Relaxed crystal structures

LiSn (P2/m), relaxed in r2SCAN+rVV10:
{"group": "P2/m", "cell": {"a": 5.172, "b": 3.162, "c": 7.701, "beta": 104.99}, "sites": [["Sn", "1a", 0, 0, 0], ["Sn", "2m", 0.2348, 0, 0.66], ["Li", "1e", 0.5, 0.5, 0], ["Li", "2n", 0.2749, 0.5, 0.3274]]}

PbSn (P4/mmm), relaxed in r2SCAN+rVV10:
{"group": "P4/mmm", "cell": {"a": 3.463, "c": 4.801}, "sites": [["Sn", "1a", 0, 0, 0], ["Pb", "1d", 0.5, 0.5, 0.5]]}

PbSn (P4/mmm), relaxed in PBEsol:
{"group": "P4/mmm", "cell": {"a": 3.444, "c": 4.779}, "sites": [["Sn", "1a", 0, 0, 0], ["Pb", "1d", 0.5, 0.5, 0.5]]}

LiSn (P4/mmm), relaxed in r2SCAN+rVV10:
{"group": "P4/mmm", "cell": {"a": 3.076, "c": 4.322}, "sites": [["Sn", "1a", 0, 0, 0], ["Li", "1d", 0.5, 0.5, 0.5]]}

NaSn (P4/mmm), relaxed in r2SCAN+rVV10:
{"group": "P4/mmm", "cell": {"a": 3.186, "c": 4.961}, "sites": [["Sn", "1a", 0, 0, 0], ["Na", "1d", 0.5, 0.5, 0.5]]}

CaSn (Cmcm), relaxed in r2SCAN+rVV10:
{"group": "Cmcm", "cell": {"a": 4.791, "b": 11.474, "c": 4.351}, "sites": [["Ca", "4c", 0, 0.1338, 0.25], ["Sn", "4c", 0, 0.4153, 0.25]]}

SnP (Fm-3m), relaxed in r2SCAN+rVV10:
{"group": "Fm-3m", "cell": {"a": 5.531}, "sites": [["Sn", "4a", 0, 0, 0], ["P", "4b", 0.5, 0.5, 0.5]]}

LiSn (I41/amd), relaxed in r2SCAN+rVV10:
{"group": "I4_1/amd", "origin": 1, "cell": {"a": 4.324, "c": 8.917}, "sites": [["Sn", "4a", 0, 0, 0], ["Li", "4b", 0, 0, 0.5]]}

SnBi (Fm-3m), relaxed in r2SCAN+rVV10:
{"group": "Fm-3m", "cell": {"a": 6.275}, "sites": [["Sn", "4a", 0, 0, 0], ["Bi", "4b", 0.5, 0.5, 0.5]]}

LiSn (Pmma), relaxed in r2SCAN+rVV10:
{"group": "Pmma", "cell": {"a": 4.715, "b": 3.476, "c": 4.941}, "sites": [["Sn", "2f", 0.25, 0.5, 0.8034], ["Li", "2e", 0.25, 0, 0.3117]]}
